Relaxed surfaces of Cs2Nb7O18 (P-3m1)

Miller indices refer to the conventional cell with roughly a = 7.6 Å, c = 8.3 Å. A slab's termination, or an adsorbate's site, needn't be the most stable one. Unless it was free, the lattice is the bulk crystal's, which may come from another functional.

A (10-11) slab (4 Cs, 14 Nb and 36 O atoms, net moment 2 μB), relaxed in r2SCAN with the first 22 atoms held:
54
Lattice="7.6128 0 0 3.8064 10.5791 0 0 0 27.8692" pbc="T T F"
O 2.494 2.42 11.908
O 5.118 2.42 11.908
O 7.613 10.226 11.947
Nb 5.679 9.461 12.313
Nb 9.546 9.461 12.313
O 3.806 9.105 12.583
Nb 3.806 1.458 12.938
O 7.613 6.376 13.346
O 2.18 0.362 13.718
O 5.433 0.362 13.718
Cs 3.806 6.047 13.829
Cs 7.613 2.785 14.04
O 5.986 8.47 14.151
O 9.239 8.47 14.151
O 3.806 2.456 14.523
Nb 7.613 7.374 14.932
O 3.806 10.307 15.286
Nb 5.679 9.95 15.557
Nb 9.546 9.95 15.557
O 7.613 9.186 15.922
O 6.301 6.412 15.962
O 8.925 6.412 15.962
O 3.806 10.461 8.279
Cs 3.806 0.013 8.79
O 1.521 2.205 9.044
O 6.092 2.205 9.044
Nb 7.613 0.887 9.676
O 3.806 3.72 10.002
Nb 1.905 3.403 10.403
Nb 5.708 3.403 10.403
O 6.254 5.226 10.62
O 8.972 5.226 10.62
O 5.14 10.561 10.844
O 10.086 10.561 10.844
O 7.613 2.905 11.002
Nb 7.613 6.439 11.409
O 6.237 7.872 11.467
O 8.988 7.872 11.467
O 2.431 0.961 16.403
O 5.182 0.961 16.403
Nb 3.806 2.393 16.46
O 3.806 5.927 16.867
O 5.14 8.85 17.025
O 10.086 8.85 17.025
O 2.447 3.606 17.249
O 5.165 3.606 17.249
Nb 5.712 5.429 17.466
Nb 9.514 5.429 17.466
O 7.613 5.112 17.868
Nb 3.806 7.946 18.193
O 5.327 6.627 18.825
O 9.898 6.627 18.825
Cs 7.613 8.819 19.079
O 3.806 8.951 19.59

A (11-21) slab (6 Cs, 21 Nb and 54 O atoms, net moment 2.8 μB), relaxed in r2SCAN with the first 29 atoms held:
81
Lattice="11.243 0 0 3.511 10.6808 0 0 0 27.4491" pbc="T T F"
O 6.946 4.032 12.024
O 11.319 9.19 11.967
O 8.643 8.576 12.343
O 2.321 2.523 12.544
Nb 11.326 5.443 12.498
O 5.589 8.537 12.639
O 13.982 9.125 12.942
O 7.419 6.53 13.126
Cs 5.198 1.05 13.219
Nb 8.248 4.593 13.25
O 12.265 6.886 13.237
Nb 4.403 9.948 13.195
O 11.098 1.054 13.628
O 9.055 2.907 13.713
O 11.787 4.042 13.736
Nb 12.177 8.815 13.725
O 9.744 5.895 13.821
O 8.577 0.063 14.212
Nb 1.351 2.356 14.199
Cs 4.401 5.899 14.23
O 2.18 0.419 14.323
Nb 8.708 7.682 14.254
O 10.372 8.505 14.508
O 7.521 9.093 14.81
O 7.278 4.426 14.905
Nb 9.516 1.506 14.951
O 4.467 9.054 15.106
O 2.653 2.917 15.425
O 13.035 8.439 15.482
O 3.558 0.537 8.351
O 10.482 5.266 8.615
O 4.184 10.136 8.744
O 5.872 2.766 9.214
O 11.353 8.658 9.177
Nb 4.973 1.132 9.394
O 7.79 4.644 9.44
Nb 1.97 0.149 9.647
O 1.611 2.164 9.624
Nb 9.389 5.618 9.884
Cs 2.736 7.492 9.884
O 8.609 7.458 9.969
O 9.549 10.497 10.131
O 6.553 9.281 10.29
Nb 6.12 4.468 10.359
O 4.088 4.266 10.525
Nb 10.246 8.629 10.515
O 6.055 6.355 10.698
Cs 9.528 1.287 10.792
O 3.887 1.539 10.795
Nb 2.521 3.246 10.842
O 10.759 6.715 11.057
O 12.592 4.672 11.212
O 1.163 0.038 11.446
Nb 7.007 7.912 11.475
O 9.634 4.546 11.608
O 11.208 2.404 15.841
O 8.436 6.911 16.003
Nb 6.103 9.718 15.974
O 8.25 2.277 16.237
O 10.083 0.234 16.392
Nb 7.079 3.703 16.607
O 5.712 5.41 16.655
Cs 11.314 5.662 16.657
O 3.544 0.594 16.751
O 5.512 2.683 16.924
Nb 14.107 9.001 16.935
Nb 3.479 2.481 17.09
O 6.557 8.349 17.159
O 3.561 7.133 17.318
O 4.501 10.172 17.48
Nb 11.453 1.331 17.565
Cs 10.374 10.138 17.565
O 7.989 4.786 17.825
Nb 7.629 6.8 17.802
O 1.809 2.305 18.009
Nb 4.627 5.818 18.056
O 3.727 4.183 18.235
O 13.001 8.972 18.272
O 8.926 7.494 18.705
O 10.36 1.683 18.834
O 6.042 6.412 19.098

A (0001) slab (4 Cs, 14 Nb and 36 O atoms, net moment 1.6 μB), relaxed in r2SCAN:
54
Lattice="7.6128 0 0 -3.8064 6.5929 0 0 0 31.2638" pbc="T T F"
O 1.36 0.785 8.061
O 6.253 0.785 8.061
O 3.806 5.022 8.061
O -1.344 3.62 8.437
O 1.344 3.62 8.437
O 0 5.947 8.437
Nb 0 2.139 8.578
Nb -1.954 5.524 8.578
Nb 1.954 5.524 8.578
Cs 3.806 2.198 9.649
O 0 1.711 10.357
O -2.325 5.737 10.357
O 2.325 5.737 10.357
Nb 0 0 11.555
Cs 0 4.395 12.636
O 1.381 0.797 12.66
O 6.232 0.797 12.66
O 3.806 4.998 12.66
O 3.806 0.683 14.325
O 2.494 2.955 14.325
O 5.118 2.955 14.325
Nb 1.939 1.119 14.441
Nb 5.674 1.119 14.441
Nb 3.806 4.354 14.441
O 0 1.882 14.803
O -2.177 5.652 14.803
O 2.177 5.652 14.803
O 1.629 0.941 16.461
O 5.983 0.941 16.461
O 3.806 4.711 16.461
Nb 0 2.239 16.823
Nb -1.868 5.474 16.823
Nb 1.868 5.474 16.823
O -1.312 3.638 16.939
O 1.312 3.638 16.939
O 0 5.91 16.939
O 0 1.595 18.604
Cs 3.806 2.198 18.628
O -2.425 5.796 18.604
O 2.425 5.796 18.604
Nb 0 0 19.709
O 1.482 0.855 20.907
O 6.131 0.855 20.907
O 3.806 4.882 20.907
Cs 0 4.395 21.614
Nb 1.852 1.069 22.686
Nb 5.761 1.069 22.686
Nb 3.806 4.454 22.686
O 3.806 0.646 22.827
O 2.463 2.973 22.827
O 5.15 2.973 22.827
O 0 1.571 23.203
O -2.446 5.808 23.203
O 2.446 5.808 23.203

A (21-31) slab (10 Cs, 35 Nb and 90 O atoms, net moment 4.6 μB), relaxed in r2SCAN with the first 49 atoms held:
135
Lattice="11.243 0 0 -1.6437 15.4794 0 0 0 28.5413" pbc="T T F"
O 8.409 8.809 12.14
Nb 9.516 3.287 12.327
Nb 3.093 10.984 12.365
O 2.653 4.768 12.473
O 4.59 12.381 12.631
Nb 3.553 14.22 12.654
O 5.217 15.079 12.717
O 4.01 0.24 12.881
O -0.023 4.253 12.978
O 6.633 10.556 12.962
Cs -0.753 12.477 13.029
Cs 0.043 7.524 13.126
O 0.956 0.268 13.178
O 3.9 9.445 13.193
O 8.167 4.282 13.274
O 5.316 4.922 13.438
Nb 6.98 5.781 13.501
O 5.943 7.62 13.524
O 7.88 15.232 13.682
Nb 2.66 1.234 13.828
Nb 7.44 9.016 13.79
O 2.124 11.192 14.016
O 9.996 2.434 14.197
O 3.6 2.806 14.227
Nb 3.511 4.795 14.271
O 3.422 6.784 14.315
O 8.269 7.156 14.344
O 3.255 13.878 14.526
Nb 4.361 8.356 14.713
Nb 10.825 0.573 14.751
O 8.741 9.837 14.859
O 1.079 1.97 15.017
Nb 0.042 3.809 15.04
O 1.706 4.668 15.103
O 3.122 0.145 15.348
O 10.098 5.308 15.267
Cs 6.979 2.066 15.415
O 6.066 9.322 15.364
Cs 6.132 12.592 15.512
O 7.045 5.337 15.564
O -1.254 14.513 15.579
O 3.012 9.35 15.66
O 0.161 9.991 15.824
Nb 1.825 10.85 15.887
O 0.788 12.688 15.91
O 4.369 4.822 16.068
Nb 8.749 6.303 16.214
Nb 2.285 14.085 16.176
O 9.856 0.781 16.402
O 5.071 10.624 7.533
O 4.81 15.133 7.688
Cs 9.292 2.036 8.447
O 9.587 5.751 8.499
O 2.45 10.2 8.579
O 3.125 12.996 8.696
Nb 4.079 11.202 8.793
O 0.696 8.117 8.879
O 0.863 1.098 9.137
O 6.727 4.806 9.103
Nb 4.806 14.347 9.226
O 7.603 7.706 9.35
Nb -0.282 6.617 9.427
Nb 0.838 10.028 9.588
O 0.636 11.995 9.642
O 5.547 12.561 9.575
O 10.075 9.87 9.696
O 2.548 3.783 9.847
Nb 7.994 5.72 9.858
Nb 1.693 13.484 10.06
O 6.146 15.326 10.126
Nb 8.495 9.035 10.283
O 7.29 10.492 10.356
O 0.735 5.568 10.511
O 0.496 14.757 10.549
O 3.388 14.729 10.56
O 9.822 7.334 10.651
O 4.4 10.614 10.703
Nb 0.836 0.818 10.845
Cs 5.193 2.574 10.841
O 9.004 4.322 10.781
Cs 4.25 7.042 10.761
O 8.802 15.299 11.046
O -0.148 2.6 11.086
Nb 1.531 3.847 11.262
O 1.66 10.049 11.272
Nb 6.129 11.618 11.425
O 7.2 6.099 11.608
O 2.207 12.826 11.797
O 7.085 13.173 11.785
O 2.222 2.022 11.89
Nb 7.079 15.192 11.863
O 8.606 1.69 11.952
O 9.659 7.899 16.589
O 4.8 7.568 16.651
Nb 9.542 9.877 16.679
O 3.171 12.244 16.744
O 9.536 11.896 16.756
O -0.178 3.491 16.933
Nb -0.751 13.452 17.117
Nb 5.491 5.743 17.279
O 3.718 15.02 17.27
O 7.17 6.99 17.455
O 7.82 9.77 17.495
Cs 1.829 7.016 17.7
Nb 6.186 8.772 17.696
Cs 2.772 2.548 17.781
O 9.261 5.268 17.76
O 0.979 14.456 17.838
O 8.443 2.256 17.891
O 6.287 4.022 18.03
O 1.991 10.34 17.981
O 4.882 10.313 17.992
O 9.332 14.577 18.186
Nb 9.77 0.554 18.259
O -0.767 9.743 18.415
Nb 3.685 11.585 18.481
Nb 10.271 3.87 18.683
O 4.473 5.807 18.694
O 6.546 15.2 18.845
O 4.742 13.074 18.899
O -0.168 12.508 18.966
Nb 4.54 15.042 18.953
Nb 7.304 2.973 19.114
O 10.662 1.884 19.192
Nb 0.572 10.722 19.315
O 0.295 4.784 19.438
O 6.159 8.492 19.405
O 6.326 1.473 19.662
Nb 1.299 13.867 19.748
O 2.254 12.074 19.845
O 8.678 3.839 20.043
O 2.928 14.87 19.962
Cs 8.973 7.554 20.094
O 0.568 9.937 20.853
O 0.307 14.445 21.008

A (20-21) slab (8 Cs, 28 Nb and 72 O atoms, net moment 3.7 μB), relaxed in r2SCAN with the first 43 atoms held:
108
Lattice="7.6128 0 0 3.8064 17.8121 0 0 0 28.6293" pbc="T T F"
O 3.806 9.011 12.431
Cs 3.806 15.683 12.379
O 7.613 2.369 12.541
O 2.408 6.628 12.634
O 5.205 6.628 12.634
Nb 1.873 2.106 12.903
Nb 5.74 2.106 12.903
Nb 3.806 11.032 12.854
Nb 3.806 5.246 12.952
Nb 1.873 8.385 13.001
Nb 5.74 8.385 13.001
Nb 7.613 17.272 13.05
O 2.408 3.864 13.271
O 5.205 3.864 13.271
O 7.613 8.122 13.363
O 3.806 1.48 13.474
Cs 7.613 12.621 13.525
O 5.433 10.209 13.919
O 9.793 10.209 13.919
O 3.806 12.446 14.083
O 6.301 16.649 14.315
O 8.925 16.649 14.315
O 1.312 1.528 14.652
O 6.301 1.528 14.652
O 3.806 5.731 14.884
O 2.18 7.968 15.048
O 5.433 7.968 15.048
Cs 7.613 5.556 15.442
O 3.806 16.697 15.493
O 7.613 10.055 15.603
O 5.205 14.314 15.696
O 10.021 14.314 15.696
Nb 7.613 0.905 15.916
Nb 5.74 9.792 15.965
Nb 9.486 9.792 15.965
Nb 3.806 12.932 16.014
Nb 3.806 7.146 16.113
Nb 5.74 16.071 16.064
Nb 9.486 16.071 16.064
O 5.205 11.55 16.333
O 10.021 11.55 16.333
O 7.613 15.808 16.426
O 3.806 9.166 16.536
O 5.877 1.506 8.055
O 4.866 4.361 8.638
O 2.141 4.292 8.852
O 7.709 8.099 8.964
O 6.153 10.657 8.966
O 9.114 10.669 9.027
O 3.409 1.421 9.127
Cs 3.279 7.267 9.052
O 3.825 12.4 9.44
Nb 3.59 3.56 9.542
O 6.34 13.993 9.53
O 8.866 16.799 9.491
Nb 5.731 0.876 9.622
O 6.201 16.671 9.649
O 9.012 14.015 9.719
O 7.7 0.647 9.872
Nb 7.614 9.551 9.902
Nb 9.649 12.207 9.921
Nb 5.845 12.202 9.96
Nb 7.678 15.42 9.993
Nb 1.955 0.654 10.08
Cs 7.257 4.981 10.173
O 7.579 11.901 10.702
O 5.369 2.377 10.834
O 2.146 2.418 11.005
O 3.772 4.772 11.15
O 6.297 9.044 11.312
O 8.942 9.057 11.322
O 5.093 11.846 11.694
O 10.081 11.831 11.708
O 7.619 15.653 11.844
O 2.138 0.139 11.994
O 5.4 0.184 12.117
Cs 3.793 2.776 16.365
O 1.673 0.101 17.07
O 5.932 0.102 17.061
O 7.622 2.475 17.227
O 5.095 6.345 17.29
O 2.466 6.385 17.288
O 6.278 9.195 17.689
O 8.946 9.2 17.687
O 3.807 13.385 17.929
Cs 7.616 12.935 18.088
O 5.494 15.65 18.177
O 9.72 15.645 18.178
O 7.569 6.466 18.331
Nb 5.816 6.119 19.039
Nb 3.802 14.993 18.974
Nb 5.704 17.657 19.001
Nb 9.503 17.656 18.988
Nb 7.614 2.872 19.051
Nb 2.005 6.098 19.091
Nb 7.614 8.731 19.11
O 1.349 4.353 19.344
O 7.605 17.533 19.391
O 1.38 1.626 19.542
O 6.205 1.629 19.486
O 6.302 4.349 19.465
O 3.795 17.101 19.493
O 3.813 5.981 19.586
Cs 3.81 10.01 19.628
O 6.095 7.7 20.034
O 9.116 7.671 20.005
O 7.626 10.238 19.985
O 3.8 14.382 20.588

A (10-10) slab (4 Cs, 14 Nb and 36 O atoms, net moment 1.7 μB), relaxed in r2SCAN:
54
Lattice="7.6128 0 0 0 8.2735 0 0 0 30.2484" pbc="T T F"
O 2.389 5.26 8.276
O 5.224 5.26 8.276
Cs 0 6.704 9.081
Nb 3.806 5.349 9.319
O 3.806 3.403 10.124
O 3.806 7.216 10.164
O 0 3.1 10.406
O 2.346 1.307 10.934
O 5.267 1.307 10.934
Nb 1.886 3.106 10.916
Nb 5.727 3.106 10.916
O 2.17 5.124 11.025
O 5.443 5.124 11.025
Nb 3.806 0.092 11.592
O 0 5.785 12.573
O 2.443 7.318 12.724
O 5.17 7.318 12.724
O 1.873 3.313 12.755
O 5.74 3.313 12.755
Nb 1.884 5.581 12.876
Nb 5.729 5.581 12.876
O 3.806 1.383 13.302
O 3.806 4.89 13.534
Cs 0 0.982 14.086
Nb 3.806 2.976 14.168
O 1.363 5.484 14.818
O 6.25 5.484 14.818
O 2.444 2.79 15.43
O 5.169 2.79 15.43
Nb 0 5.298 16.08
Cs 3.806 7.291 16.163
O 0 3.383 16.714
O 0 6.89 16.946
Nb 1.922 2.693 17.373
Nb 5.69 2.693 17.373
O 1.364 0.956 17.525
O 6.249 0.956 17.525
O 1.933 4.96 17.494
O 5.679 4.96 17.494
O 3.806 2.489 17.675
Nb 0 8.182 18.657
O 1.637 3.149 19.223
O 5.976 3.149 19.223
Nb 1.921 5.168 19.332
Nb 5.692 5.168 19.332
O 1.46 6.967 19.315
O 6.153 6.967 19.315
O 3.806 5.173 19.842
O 0 1.058 20.084
O 0 4.87 20.124
Nb 0 2.924 20.929
Cs 3.806 1.57 21.167
O 1.417 3.013 21.972
O 6.196 3.013 21.972
